Relaxed structures: I-42m Cu2ZnGeS4(001) on Ia-3 Lu2O3(100)

4 cells of Cu2ZnGeS4(001) on 1 of Lu2O3(100), with [010] along [001]; the film is strained by −2.7% and −2.7% in the plane and +3.5% along its normal. The learned potential PET-MAD placed the film on the substrate, for up to three pairs of terminations. DFT then relaxed up to 6 Å on each side of the interface, with the rest of the substrate held and the rest of the film rigid, and the same atoms of each slab alone.

The interface (40 Cu, 20 Ge, 64 Lu, 96 O, 80 S and 20 Zn atoms), relaxed in r2SCAN+rVV10:
320
Lattice="10.2395 0 0 0 10.2395 0 0 0 64" pbc="T T F"
O 8.641 6.395 7.696
Lu 4.771 7.437 8.902
Lu 9.754 7.615 8.903
Lu 2.535 0.127 9.239
Lu 7.916 5.096 9.152
O 1.357 8.552 9.634
O 3.85 1.578 9.872
O 9.248 3.618 9.911
O 6.37 6.756 9.852
O 3.634 6.191 9.96
O 4.071 9.027 9.996
O 8.786 9.011 9.986
O 6.956 0.855 10.124
O 6.459 3.995 10.341
O 1.242 1.13 10.433
O 9.104 6.34 10.468
Lu 5.287 0.431 11.127
Lu 7.758 2.461 11.086
Lu 5.215 5.334 11.315
Lu 2.547 7.615 11.301
Lu 7.63 7.798 11.341
Lu 10.178 9.929 11.306
Lu 2.668 2.428 11.398
Lu 10.121 4.731 11.452
O 1.131 6.339 12.307
O 9.194 1.216 12.391
O 4.031 3.875 12.359
O 6.14 9.032 12.354
O 1.57 9.105 12.614
O 3.576 1.097 12.689
O 1.256 3.55 12.684
O 8.688 4.011 12.735
O 6.685 6.244 12.674
O 6.373 1.624 12.761
O 3.877 6.683 12.777
O 8.98 8.693 12.825
Lu 7.64 0.053 13.556
Lu 2.584 5.116 13.567
Lu 4.822 2.536 13.907
Lu 9.899 2.548 13.915
Lu 0.331 7.689 13.898
Lu 5.445 7.681 13.897
Lu 2.564 10.225 14.234
Lu 7.667 5.125 14.254
O 1.23 1.562 15.039
O 6.349 3.558 15.039
O 9.01 6.682 15.039
O 3.89 8.678 15.039
O 8.678 1.11 15.16
O 3.558 4.01 15.16
O 1.562 6.229 15.159
O 6.682 9.13 15.159
O 4.01 1.23 15.492
O 9.13 3.89 15.492
O 6.229 6.349 15.492
O 1.11 9.01 15.492
Lu 0 0.339 16.49
Lu 2.56 2.56 16.49
Lu 7.68 2.56 16.49
Lu 5.12 4.78 16.49
Lu 0 5.459 16.49
Lu 2.56 7.68 16.49
Lu 7.68 7.68 16.49
Lu 5.12 9.9 16.49
O 6.229 1.23 17.488
O 1.11 3.89 17.488
O 4.01 6.349 17.488
O 9.13 9.01 17.488
O 1.562 1.11 17.82
O 6.682 4.01 17.82
O 8.678 6.229 17.82
O 3.558 9.13 17.82
O 9.01 1.562 17.94
O 3.89 3.558 17.94
O 1.23 6.682 17.94
O 6.349 8.678 17.94
Lu 7.68 0 18.71
Lu 2.56 5.12 18.71
Lu 0.339 2.56 19.05
Lu 5.459 2.56 19.05
Lu 4.78 7.68 19.05
Lu 9.9 7.68 19.05
Lu 2.56 0 19.389
Lu 7.68 5.12 19.389
O 3.89 1.562 20.159
O 9.01 3.558 20.159
O 6.349 6.682 20.159
O 1.23 8.678 20.159
O 6.682 1.11 20.279
O 1.562 4.01 20.279
O 3.558 6.229 20.279
O 8.678 9.13 20.279
O 1.11 1.23 20.611
O 6.229 3.89 20.611
O 9.13 6.349 20.611
O 4.01 9.01 20.611
Lu 5.12 0.339 21.609
Lu 2.56 2.56 21.609
Lu 7.68 2.56 21.609
Lu 0 4.78 21.609
Lu 5.12 5.459 21.609
Lu 2.56 7.68 21.609
Lu 7.68 7.68 21.609
Lu 0 9.9 21.609
O 9.13 1.23 22.607
O 4.01 3.89 22.607
O 1.11 6.349 22.607
O 6.229 9.01 22.607
O 3.558 1.11 22.94
O 8.678 4.01 22.94
O 6.682 6.229 22.94
O 1.562 9.13 22.94
O 6.349 1.562 23.06
O 1.23 3.558 23.06
O 3.89 6.682 23.06
O 9.01 8.678 23.06
Lu 7.67 0.011 23.833
Lu 2.575 5.115 23.812
Lu 4.793 2.554 24.172
Lu 9.901 2.556 24.158
Lu 0.342 7.693 24.171
Lu 5.429 7.692 24.184
Lu 7.674 5.138 24.526
Lu 2.593 10.203 24.514
O 1.256 1.546 25.207
O 6.364 3.575 25.273
O 1.563 6.232 25.334
O 3.885 8.654 25.344
O 8.666 1.138 25.405
O 3.573 3.995 25.376
O 9.007 6.688 25.428
O 6.652 9.148 25.402
O 4.075 1.2 25.733
O 9.126 3.896 25.732
O 6.236 6.373 25.73
O 1.089 9.018 25.686
Lu 0.14 5.461 26.603
Lu 0.029 0.319 26.689
Lu 2.612 2.492 26.659
Lu 7.702 2.605 26.716
Lu 5.083 4.85 26.725
Lu 7.588 7.839 26.704
Lu 2.497 7.73 26.875
Lu 5.024 9.824 26.904
O 1.161 3.871 27.646
O 3.786 6.2 27.607
O 8.992 9.157 27.619
O 1.523 1.163 27.943
O 6.26 1.223 27.889
O 6.654 4.012 28.058
O 1.062 6.598 28.084
O 3.434 9.181 28.072
O 3.889 3.451 28.177
O 6.422 8.74 28.197
O 9.001 1.698 28.258
Lu 2.421 5.201 28.848
Lu 7.734 10.192 28.858
Lu 0.553 2.457 29.091
Lu 5.53 2.736 29.113
Cu 3.422 8.54 29.813
O 1.639 3.871 30.345
Cu 8.329 3.378 30.742
Cu 3.371 3.106 30.934
Cu 8.589 8.149 30.889
S 2.344 7.066 31.082
S 9.867 9.795 31.103
S 9.704 4.909 31.211
S 6.99 6.83 31.241
S 2.144 1.386 31.338
S 7.149 1.71 31.287
S 4.862 4.582 31.306
S 4.82 9.669 31.256
Zn 1.022 3.417 32.241
Zn 0.891 8.221 32.49
Ge 3.484 5.883 32.615
Ge 3.491 0.388 32.714
Ge 8.646 0.631 32.704
Ge 8.332 5.765 32.694
Zn 6.007 8.357 32.654
Zn 5.873 3.113 32.784
S 9.919 1.987 33.891
S 2.198 4.559 33.915
S 9.751 6.991 33.957
S 2.117 9.467 34.05
S 4.586 1.783 34.114
S 7.274 4.405 34.11
S 4.737 7.025 34.071
S 7.375 9.634 34.051
Cu 0.85 0.644 35.324
Cu 3.359 3.242 35.346
Cu 0.853 5.743 35.334
Cu 6.01 0.598 35.385
Cu 8.636 3.094 35.37
Cu 5.993 5.723 35.399
Cu 3.439 8.273 35.409
Cu 8.581 8.268 35.389
S 2.118 1.927 36.724
S 7.237 1.927 36.724
S 4.746 4.412 36.724
S 9.866 4.412 36.724
S 2.118 7.047 36.724
S 7.237 7.047 36.724
S 4.746 9.532 36.724
S 9.866 9.532 36.724
Zn 3.426 0.604 38.104
Zn 8.545 0.604 38.104
Ge 0.867 3.164 38.106
Ge 5.986 3.164 38.106
Zn 3.426 5.724 38.104
Zn 8.545 5.724 38.104
Ge 0.867 8.283 38.106
Ge 5.986 8.283 38.106
S 4.743 1.918 39.489
S 9.863 1.918 39.489
S 2.109 4.411 39.49
S 7.229 4.411 39.49
S 4.743 7.037 39.489
S 9.863 7.037 39.489
S 2.109 9.53 39.49
S 7.229 9.53 39.49
Cu 0.871 0.61 40.842
Cu 5.991 0.61 40.842
Cu 3.433 3.169 40.842
Cu 8.552 3.169 40.842
Cu 0.871 5.729 40.842
Cu 5.991 5.729 40.842
Cu 3.433 8.289 40.842
Cu 8.552 8.289 40.842
S 2.186 1.852 42.197
S 7.306 1.852 42.197
S 4.678 4.487 42.196
S 9.797 4.487 42.196
S 2.186 6.972 42.197
S 7.306 6.972 42.197
S 4.678 9.607 42.196
S 9.797 9.607 42.196
Ge 3.426 0.604 43.579
Ge 8.546 0.604 43.579
Zn 0.866 3.164 43.577
Zn 5.986 3.164 43.577
Ge 3.426 5.724 43.579
Ge 8.546 5.724 43.579
Zn 0.866 8.284 43.577
Zn 5.986 8.284 43.577
S 4.669 1.851 44.962
S 9.789 1.851 44.962
S 2.183 4.478 44.961
S 7.303 4.478 44.961
S 4.669 6.971 44.962
S 9.789 6.971 44.962
S 2.183 9.597 44.961
S 7.303 9.597 44.961
Cu 0.873 0.609 46.315
Cu 5.993 0.609 46.315
Cu 3.431 3.169 46.315
Cu 8.551 3.169 46.315
Cu 0.873 5.729 46.315
Cu 5.993 5.729 46.315
Cu 3.431 8.289 46.315
Cu 8.551 8.289 46.315
S 2.118 1.927 47.669
S 7.237 1.927 47.669
S 4.746 4.412 47.669
S 9.866 4.412 47.669
S 2.118 7.047 47.669
S 7.237 7.047 47.669
S 4.746 9.532 47.669
S 9.866 9.532 47.669
Zn 3.426 0.604 49.05
Zn 8.545 0.604 49.05
Zn 3.426 5.724 49.05
Zn 8.545 5.724 49.05
Ge 0.867 3.164 49.052
Ge 5.986 3.164 49.052
Ge 0.867 8.284 49.052
Ge 5.986 8.284 49.052
S 4.743 1.918 50.434
S 9.863 1.918 50.434
S 2.109 4.411 50.435
S 7.229 4.411 50.435
S 4.743 7.037 50.434
S 9.863 7.037 50.434
S 2.109 9.53 50.435
S 7.229 9.53 50.435
Cu 0.875 0.613 51.81
Cu 5.994 0.613 51.81
Cu 3.434 3.17 51.776
Cu 8.554 3.17 51.776
Cu 0.875 5.733 51.81
Cu 5.994 5.733 51.81
Cu 3.434 8.289 51.776
Cu 8.554 8.289 51.776
S 2.19 1.877 53.135
S 7.31 1.877 53.135
S 4.671 4.468 53.135
S 9.79 4.468 53.135
S 2.19 6.997 53.135
S 7.31 6.997 53.135
S 4.671 9.588 53.135
S 9.79 9.588 53.135
Ge 3.428 0.61 54.516
Ge 8.547 0.61 54.516
Ge 3.428 5.73 54.516
Ge 8.547 5.73 54.516
Zn 0.868 3.17 54.566
Zn 5.987 3.17 54.566
Zn 0.868 8.29 54.566
Zn 5.987 8.29 54.566
S 4.822 1.661 55.927
S 9.941 1.661 55.927
S 2.03 4.687 55.928
S 7.149 4.687 55.928
S 4.822 6.78 55.927
S 9.941 6.78 55.927
S 2.03 9.807 55.928
S 7.149 9.807 55.928
Cu 3.416 3.166 56.239
Cu 8.536 3.166 56.239
Cu 3.416 8.286 56.239
Cu 8.536 8.286 56.239

The strained slab of I-42m Cu2ZnGeS4(001) alone (40 Cu, 20 Ge, 80 S and 20 Zn atoms), relaxed in r2SCAN+rVV10:
160
Lattice="10.2395 0 0 0 10.2395 0 0 0 38.4" pbc="T T F"
Cu 3.455 3.189 6.538
Cu 8.575 3.189 6.538
Cu 3.455 8.309 6.538
Cu 8.575 8.309 6.538
S 2.055 1.672 6.84
S 7.175 1.672 6.84
S 4.854 4.707 6.84
S 9.974 4.707 6.84
S 2.056 6.792 6.84
S 7.175 6.792 6.84
S 4.855 9.827 6.84
S 9.974 9.827 6.84
Zn 0.895 3.189 8.213
Zn 6.014 3.189 8.213
Zn 0.895 8.309 8.213
Zn 6.014 8.309 8.213
Ge 3.455 0.629 8.268
Ge 8.575 0.629 8.268
Ge 3.455 5.749 8.268
Ge 8.575 5.749 8.268
S 4.698 1.894 9.644
S 9.818 1.894 9.644
S 2.211 4.484 9.643
S 7.331 4.484 9.643
S 4.698 7.014 9.644
S 9.818 7.014 9.644
S 2.212 9.604 9.643
S 7.331 9.604 9.643
Cu 0.896 0.629 10.982
Cu 6.015 0.629 10.982
Cu 3.455 3.189 11.002
Cu 8.575 3.189 11.002
Cu 0.896 5.748 10.982
Cu 6.015 5.748 10.982
Cu 3.455 8.309 11.002
Cu 8.575 8.309 11.002
S 2.138 1.948 12.345
S 7.258 1.948 12.345
S 4.767 4.434 12.345
S 9.886 4.434 12.345
S 2.138 7.068 12.345
S 7.258 7.068 12.345
S 4.767 9.553 12.345
S 9.886 9.553 12.345
Zn 3.446 0.625 13.725
Zn 8.566 0.625 13.725
Ge 0.887 3.185 13.727
Ge 6.007 3.185 13.727
Zn 3.446 5.745 13.725
Zn 8.566 5.745 13.725
Ge 0.887 8.305 13.727
Ge 6.007 8.305 13.727
S 4.764 1.939 15.11
S 9.883 1.939 15.11
S 2.13 4.432 15.111
S 7.25 4.432 15.111
S 4.764 7.059 15.11
S 9.883 7.059 15.11
S 2.13 9.552 15.111
S 7.25 9.552 15.111
Cu 0.892 0.631 16.463
Cu 6.012 0.631 16.463
Cu 3.453 3.19 16.463
Cu 8.573 3.19 16.463
Cu 0.892 5.751 16.463
Cu 6.012 5.751 16.463
Cu 3.453 8.31 16.463
Cu 8.573 8.31 16.463
S 2.207 1.874 17.818
S 7.327 1.874 17.818
S 4.698 4.508 17.817
S 9.818 4.508 17.817
S 2.207 6.993 17.818
S 7.327 6.993 17.818
S 4.698 9.628 17.817
S 9.818 9.628 17.817
Ge 3.447 0.625 19.2
Ge 8.567 0.625 19.2
Zn 0.886 3.185 19.198
Zn 6.006 3.185 19.198
Ge 3.447 5.745 19.2
Ge 8.567 5.745 19.2
Zn 0.886 8.305 19.198
Zn 6.006 8.305 19.198
S 4.69 1.872 20.584
S 9.81 1.872 20.584
S 2.204 4.499 20.582
S 7.324 4.499 20.582
S 4.69 6.992 20.584
S 9.81 6.992 20.584
S 2.204 9.619 20.582
S 7.324 9.619 20.582
Cu 0.893 0.63 21.936
Cu 6.013 0.63 21.936
Cu 3.452 3.191 21.936
Cu 8.572 3.191 21.936
Cu 0.893 5.75 21.936
Cu 6.013 5.75 21.936
Cu 3.452 8.311 21.936
Cu 8.572 8.311 21.936
S 2.138 1.948 23.29
S 7.258 1.948 23.29
S 4.767 4.434 23.291
S 9.886 4.434 23.291
S 2.138 7.068 23.29
S 7.258 7.068 23.29
S 4.767 9.553 23.291
S 9.886 9.553 23.291
Zn 3.446 0.625 24.671
Zn 8.566 0.625 24.671
Ge 0.887 3.185 24.673
Ge 6.007 3.185 24.673
Zn 3.446 5.745 24.671
Zn 8.566 5.745 24.671
Ge 0.887 8.305 24.673
Ge 6.007 8.305 24.673
S 4.764 1.939 26.055
S 9.883 1.939 26.055
S 2.13 4.432 26.056
S 7.25 4.432 26.056
S 4.764 7.059 26.055
S 9.883 7.059 26.055
S 2.13 9.552 26.056
S 7.25 9.552 26.056
Cu 0.895 0.635 27.431
Cu 6.015 0.635 27.431
Cu 3.455 3.191 27.397
Cu 8.575 3.191 27.397
Cu 0.895 5.755 27.431
Cu 6.015 5.755 27.431
Cu 3.455 8.311 27.397
Cu 8.575 8.311 27.397
S 2.211 1.899 28.756
S 7.331 1.899 28.756
S 4.691 4.49 28.756
S 9.811 4.49 28.756
S 2.211 7.019 28.756
S 7.331 7.019 28.756
S 4.691 9.61 28.756
S 9.811 9.61 28.756
Ge 3.448 0.632 30.137
Ge 8.568 0.632 30.137
Ge 3.448 5.752 30.137
Ge 8.568 5.752 30.137
Zn 0.888 3.192 30.187
Zn 6.008 3.192 30.187
Zn 0.888 8.312 30.187
Zn 6.008 8.312 30.187
S 4.842 1.682 31.548
S 9.962 1.682 31.548
S 2.05 4.709 31.549
S 7.17 4.709 31.549
S 4.842 6.802 31.548
S 9.962 6.802 31.548
S 2.05 9.828 31.549
S 7.17 9.828 31.549
Cu 3.437 3.187 31.86
Cu 8.557 3.187 31.86
Cu 3.437 8.307 31.86
Cu 8.557 8.307 31.86

The interface (40 Cu, 20 Ge, 64 Lu, 96 O, 80 S and 20 Zn atoms), relaxed in r2SCAN+rVV10:
320
Lattice="10.2395 0 0 0 10.2395 0 0 0 64" pbc="T T F"
O 6.517 3.846 7.372
O 8.832 6.405 7.369
Lu 7.676 5.127 8.511
Lu 5.659 2.553 8.605
Lu 9.704 7.688 8.607
Lu 2.559 0.004 8.998
O 3.798 1.747 9.393
O 1.325 8.504 9.392
O 6.686 1.093 9.681
O 9.054 3.707 9.665
O 6.299 6.54 9.662
O 8.674 9.147 9.679
O 1.27 1.055 10.172
O 6.228 3.75 10.21
O 9.127 6.491 10.208
O 3.849 9.192 10.173
Lu 7.818 2.479 10.904
Lu 7.538 7.766 10.902
Lu 5.226 0.359 11.013
Lu 10.132 9.886 11.013
Lu 2.593 2.447 11.098
Lu 9.99 4.841 11.13
Lu 5.369 5.402 11.13
Lu 2.527 7.798 11.099
O 3.978 3.891 12.05
O 1.143 6.353 12.049
O 9.189 1.201 12.095
O 6.17 9.043 12.096
O 1.203 3.571 12.346
O 3.92 6.671 12.345
O 3.575 1.12 12.378
O 1.545 9.122 12.378
O 6.389 1.565 12.525
O 8.62 3.979 12.46
O 6.742 6.266 12.458
O 8.974 8.679 12.525
Lu 2.561 5.123 13.236
Lu 7.679 0.001 13.307
Lu 4.814 2.562 13.616
Lu 9.9 2.554 13.624
Lu 0.304 7.681 13.617
Lu 5.458 7.688 13.623
Lu 2.559 0 13.971
Lu 7.678 5.121 14.011
O 1.23 1.562 14.759
O 6.349 3.558 14.759
O 9.01 6.682 14.759
O 3.89 8.678 14.759
O 8.678 1.11 14.879
O 3.558 4.01 14.879
O 1.562 6.229 14.879
O 6.682 9.13 14.879
O 4.01 1.23 15.211
O 9.13 3.89 15.211
O 6.229 6.349 15.211
O 1.11 9.01 15.211
Lu 0 0.339 16.209
Lu 2.56 2.56 16.209
Lu 7.68 2.56 16.209
Lu 5.12 4.78 16.209
Lu 0 5.459 16.209
Lu 2.56 7.68 16.209
Lu 7.68 7.68 16.209
Lu 5.12 9.9 16.209
O 6.229 1.23 17.207
O 1.11 3.89 17.207
O 4.01 6.349 17.207
O 9.13 9.01 17.207
O 1.562 1.11 17.54
O 6.682 4.01 17.54
O 8.678 6.229 17.54
O 3.558 9.13 17.54
O 9.01 1.562 17.66
O 3.89 3.558 17.66
O 1.23 6.682 17.66
O 6.349 8.678 17.66
Lu 7.68 0 18.43
Lu 2.56 5.12 18.43
Lu 0.339 2.56 18.769
Lu 5.459 2.56 18.769
Lu 4.78 7.68 18.769
Lu 9.9 7.68 18.769
Lu 2.56 0 19.109
Lu 7.68 5.12 19.109
O 3.89 1.562 19.879
O 9.01 3.558 19.879
O 6.349 6.682 19.879
O 1.23 8.678 19.879
O 6.682 1.11 19.999
O 1.562 4.01 19.999
O 3.558 6.229 19.999
O 8.678 9.13 19.999
O 1.11 1.23 20.331
O 6.229 3.89 20.331
O 9.13 6.349 20.331
O 4.01 9.01 20.331
Lu 5.12 0.339 21.329
Lu 2.56 2.56 21.329
Lu 7.68 2.56 21.329
Lu 0 4.78 21.329
Lu 5.12 5.459 21.329
Lu 2.56 7.68 21.329
Lu 7.68 7.68 21.329
Lu 0 9.9 21.329
O 9.13 1.23 22.327
O 4.01 3.89 22.327
O 1.11 6.349 22.327
O 6.229 9.01 22.327
O 3.558 1.11 22.659
O 8.678 4.01 22.659
O 6.682 6.229 22.659
O 1.562 9.13 22.659
O 6.349 1.562 22.779
O 1.23 3.558 22.779
O 3.89 6.682 22.779
O 9.01 8.678 22.779
Lu 7.68 0 23.534
Lu 2.56 5.12 23.492
Lu 4.775 2.545 23.897
Lu 9.925 2.557 23.901
Lu 0.345 7.696 23.896
Lu 5.434 7.683 23.901
Lu 2.56 0.001 24.227
Lu 7.678 5.119 24.294
O 1.249 1.554 24.992
O 3.503 3.979 25.035
O 1.619 6.263 25.032
O 3.872 8.687 24.991
O 8.692 1.106 25.116
O 6.667 9.132 25.115
O 6.322 3.571 25.171
O 9.034 6.668 25.166
O 4.057 1.202 25.421
O 1.063 9.039 25.421
O 9.083 3.872 25.464
O 6.273 6.366 25.464
Lu 4.887 4.843 26.331
Lu 0.231 5.398 26.323
Lu 7.715 2.393 26.407
Lu 7.642 7.844 26.406
Lu 0.066 0.345 26.501
Lu 2.657 2.473 26.546
Lu 2.464 7.768 26.543
Lu 5.056 9.896 26.5
O 1.111 3.771 27.31
O 4.009 6.472 27.32
O 6.432 1.026 27.364
O 8.927 9.212 27.36
O 3.937 3.682 27.745
O 1.174 6.564 27.736
O 1.538 1.131 27.797
O 3.579 9.115 27.793
O 8.973 1.696 28.033
O 6.384 8.544 28.032
Lu 2.552 5.127 28.632
Lu 7.682 10.235 28.625
Lu 0.523 2.489 28.938
Lu 4.585 7.763 28.945
O 1.495 3.965 29.98
O 3.559 6.325 29.986
Cu 0.337 5.016 31.042
Cu 4.732 5.295 31.058
Cu 5.176 0.119 31.252
Cu 10.116 10.208 31.259
S 6.62 1.598 31.526
S 8.663 8.737 31.508
S 1.308 1.452 31.596
S 3.712 3.516 31.635
S 8.885 3.788 31.607
S 6.417 6.533 31.606
S 1.336 6.805 31.618
S 3.757 8.862 31.584
Zn 2.524 5.166 32.845
Zn 2.533 0.034 33.037
Zn 7.646 0.047 32.952
Ge 5.13 2.622 33.021
Ge 10.193 2.646 33.009
Zn 7.648 5.155 33.006
Ge 5.107 7.679 33.007
Ge 10.162 7.699 33.01
S 3.887 1.318 34.405
S 8.965 1.345 34.37
S 1.241 3.869 34.365
S 6.345 3.862 34.425
S 3.815 6.458 34.361
S 8.947 6.461 34.418
S 1.167 8.998 34.4
S 6.336 8.979 34.37
Cu 2.539 2.593 35.717
Cu 7.665 2.587 35.742
Cu 10.228 5.144 35.735
Cu 5.066 5.186 35.735
Cu 2.52 7.733 35.717
Cu 7.636 7.737 35.742
Cu 5.11 0.017 35.763
Cu 10.193 0.066 35.761
S 1.283 1.286 37.092
S 6.403 1.286 37.092
S 3.775 3.921 37.092
S 8.894 3.921 37.092
S 1.283 6.405 37.092
S 6.403 6.405 37.092
S 3.775 9.04 37.092
S 8.894 9.04 37.092
Ge 2.523 0.037 38.474
Ge 7.643 0.037 38.474
Zn 5.083 2.598 38.472
Zn 10.202 2.598 38.472
Ge 2.523 5.157 38.474
Ge 7.643 5.157 38.474
Zn 5.083 7.717 38.472
Zn 10.202 7.717 38.472
S 3.766 1.284 39.858
S 8.886 1.284 39.858
S 1.28 3.911 39.856
S 6.4 3.911 39.856
S 3.766 6.404 39.858
S 8.886 6.404 39.858
S 1.28 9.031 39.856
S 6.4 9.031 39.856
Cu 5.09 0.043 41.21
Cu 10.209 0.043 41.21
Cu 2.528 2.603 41.21
Cu 7.648 2.603 41.21
Cu 5.09 5.162 41.21
Cu 10.209 5.162 41.21
Cu 2.528 7.723 41.21
Cu 7.648 7.723 41.21
S 1.215 1.361 42.564
S 6.335 1.361 42.564
S 3.843 3.846 42.565
S 8.963 3.846 42.565
S 1.215 6.48 42.564
S 6.335 6.48 42.564
S 3.843 8.965 42.565
S 8.963 8.965 42.565
Zn 2.523 0.038 43.945
Zn 7.642 0.038 43.945
Ge 5.083 2.597 43.947
Ge 10.203 2.597 43.947
Zn 2.523 5.157 43.945
Zn 7.642 5.157 43.945
Ge 5.083 7.717 43.947
Ge 10.203 7.717 43.947
S 3.84 1.351 45.329
S 8.96 1.351 45.329
S 1.206 3.844 45.331
S 6.326 3.844 45.331
S 3.84 6.471 45.329
S 8.96 6.471 45.329
S 1.206 8.964 45.331
S 6.326 8.964 45.331
Cu 5.088 0.043 46.683
Cu 10.208 0.043 46.683
Cu 2.53 2.602 46.682
Cu 7.65 2.602 46.682
Cu 5.088 5.163 46.683
Cu 10.208 5.163 46.683
Cu 2.53 7.722 46.682
Cu 7.65 7.722 46.682
S 1.283 1.286 48.037
S 6.403 1.286 48.037
S 3.775 3.921 48.037
S 8.894 3.921 48.037
S 1.283 6.405 48.037
S 6.403 6.405 48.037
S 3.775 9.04 48.037
S 8.894 9.04 48.037
Ge 2.523 0.037 49.42
Ge 7.643 0.037 49.42
Zn 5.083 2.598 49.418
Zn 10.202 2.598 49.418
Ge 2.523 5.157 49.42
Ge 7.643 5.157 49.42
Zn 5.083 7.717 49.418
Zn 10.202 7.717 49.418
S 3.766 1.284 50.803
S 8.886 1.284 50.803
S 1.28 3.911 50.802
S 6.4 3.911 50.802
S 3.766 6.404 50.803
S 8.886 6.404 50.803
S 1.28 9.031 50.802
S 6.4 9.031 50.802
Cu 5.091 0.043 52.144
Cu 10.211 0.043 52.144
Cu 5.091 5.163 52.144
Cu 10.211 5.163 52.144
Cu 2.532 2.607 52.178
Cu 7.651 2.607 52.178
Cu 2.532 7.727 52.178
Cu 7.651 7.727 52.178
S 1.208 1.342 53.503
S 6.328 1.342 53.503
S 3.847 3.871 53.503
S 8.967 3.871 53.503
S 1.208 6.462 53.503
S 6.328 6.462 53.503
S 3.847 8.991 53.503
S 8.967 8.991 53.503
Zn 2.525 0.044 54.934
Zn 7.644 0.044 54.934
Ge 5.085 2.604 54.884
Ge 10.204 2.604 54.884
Zn 2.525 5.164 54.934
Zn 7.644 5.164 54.934
Ge 5.085 7.724 54.884
Ge 10.204 7.724 54.884
S 3.687 1.561 56.296
S 8.806 1.561 56.296
S 1.359 3.654 56.295
S 6.479 3.654 56.295
S 3.687 6.681 56.296
S 8.806 6.681 56.296
S 1.359 8.774 56.295
S 6.479 8.774 56.295
Cu 5.073 0.04 56.607
Cu 10.193 0.04 56.607
Cu 5.073 5.159 56.607
Cu 10.193 5.159 56.607
